Relaxed structures from a DFT study of the intrinsic stacking fault on (111) in GaAs (F-43m)

They can include metastable forms and reference structures, such as a clean host or a free molecule. Learned potentials proposed many of the starting structures, and made any amorphous part.

The alloy (72 As and 72 Ga atoms), relaxed in r2SCAN:
144
Lattice="12.0237 -6.9419 0 0 13.8838 0 -2.004 1.157 19.6691" pbc="T T T"
Ga 8.016 -4.628 0.417
Ga 2.005 -1.157 0.417
Ga 6.013 -1.157 0.417
Ga 10.02 -1.157 0.417
Ga 0.001 2.314 0.417
Ga 4.009 2.314 0.417
Ga 8.016 2.314 0.417
Ga 2.005 5.785 0.417
Ga 6.013 5.785 0.417
Ga 10.02 5.785 0.417
Ga 0.001 9.256 0.417
Ga 4.009 9.256 0.417
As 8.015 -4.628 2.883
As 2.003 -1.157 2.883
As 6.011 -1.157 2.883
As 10.019 -1.157 2.883
As -0.001 2.314 2.883
As 4.007 2.314 2.883
As 8.015 2.314 2.883
As 2.003 5.785 2.883
As 6.011 5.785 2.883
As 10.019 5.785 2.883
As -0.001 9.256 2.883
As 4.007 9.256 2.883
Ga 6.011 -3.471 3.703
Ga 10.019 -3.471 3.703
Ga -0.001 0 3.703
Ga 4.007 0 3.703
Ga 8.015 0 3.703
Ga 2.003 3.471 3.703
Ga 6.011 3.471 3.703
Ga 10.019 3.471 3.703
Ga -0.001 6.942 3.703
Ga 4.007 6.942 3.703
Ga 8.015 6.942 3.703
Ga 2.003 10.413 3.703
As 6.012 -3.471 6.157
As 10.02 -3.471 6.157
As 0 0 6.157
As 4.008 0 6.157
As 8.016 0 6.157
As 2.004 3.471 6.157
As 6.012 3.471 6.157
As 10.02 3.471 6.157
As 0 6.942 6.157
As 4.008 6.942 6.157
As 8.016 6.942 6.157
As 2.004 10.413 6.157
Ga 10.02 -5.785 6.974
Ga 4.008 -2.314 6.974
Ga 8.016 -2.314 6.974
Ga 2.004 1.157 6.974
Ga 6.012 1.157 6.974
Ga 10.02 1.157 6.974
Ga 0 4.628 6.974
Ga 4.008 4.628 6.974
Ga 8.016 4.628 6.974
Ga 2.004 8.099 6.974
Ga 6.012 8.099 6.974
Ga 0 11.57 6.974
As 10.022 -5.786 9.428
As 4.01 -2.315 9.428
As 8.018 -2.315 9.428
As 2.006 1.156 9.428
As 6.014 1.156 9.428
As 10.022 1.156 9.428
As 0.002 4.627 9.428
As 4.01 4.627 9.428
As 8.018 4.627 9.428
As 2.006 8.098 9.428
As 6.014 8.098 9.428
As 0.002 11.569 9.428
Ga 8.017 -4.629 10.245
Ga 2.005 -1.158 10.245
Ga 6.013 -1.158 10.245
Ga 10.021 -1.158 10.245
Ga 0.001 2.313 10.245
Ga 4.009 2.313 10.245
Ga 8.017 2.313 10.245
Ga 2.005 5.784 10.245
Ga 6.013 5.784 10.245
Ga 10.021 5.784 10.245
Ga 0.001 9.255 10.245
Ga 4.009 9.255 10.245
As 8.014 -4.627 12.699
As 2.002 -1.156 12.699
As 6.01 -1.156 12.699
As 10.018 -1.156 12.699
As -0.002 2.315 12.699
As 4.006 2.315 12.699
As 8.014 2.315 12.699
As 2.002 5.786 12.699
As 6.01 5.786 12.699
As 10.018 5.786 12.699
As -0.002 9.257 12.699
As 4.006 9.257 12.699
Ga 6.01 -3.47 13.517
Ga 10.018 -3.47 13.517
Ga -0.002 0.001 13.517
Ga 4.006 0.001 13.517
Ga 8.014 0.001 13.517
Ga 2.002 3.472 13.517
Ga 6.01 3.472 13.517
Ga 10.018 3.472 13.517
Ga -0.002 6.943 13.517
Ga 4.006 6.943 13.517
Ga 8.014 6.943 13.517
Ga 2.002 10.414 13.517
As 6.012 -3.471 15.971
As 10.02 -3.471 15.971
As 0.001 0 15.971
As 4.009 0 15.971
As 8.016 0 15.971
As 2.005 3.471 15.971
As 6.012 3.471 15.971
As 10.02 3.471 15.971
As 0.001 6.942 15.971
As 4.009 6.942 15.971
As 8.016 6.942 15.971
As 2.005 10.413 15.971
Ga 10.02 -5.785 16.794
Ga 4.008 -2.314 16.794
Ga 8.016 -2.314 16.794
Ga 2.004 1.157 16.794
Ga 6.012 1.157 16.794
Ga 10.02 1.157 16.794
Ga 0 4.628 16.794
Ga 4.008 4.628 16.794
Ga 8.016 4.628 16.794
Ga 2.004 8.099 16.794
Ga 6.012 8.099 16.794
Ga 0 11.57 16.794
As 10.02 -5.785 19.26
As 4.008 -2.314 19.26
As 8.016 -2.314 19.26
As 2.004 1.157 19.26
As 6.012 1.157 19.26
As 10.02 1.157 19.26
As 0 4.628 19.26
As 4.008 4.628 19.26
As 8.016 4.628 19.26
As 2.004 8.099 19.26
As 6.012 8.099 19.26
As 0 11.57 19.26
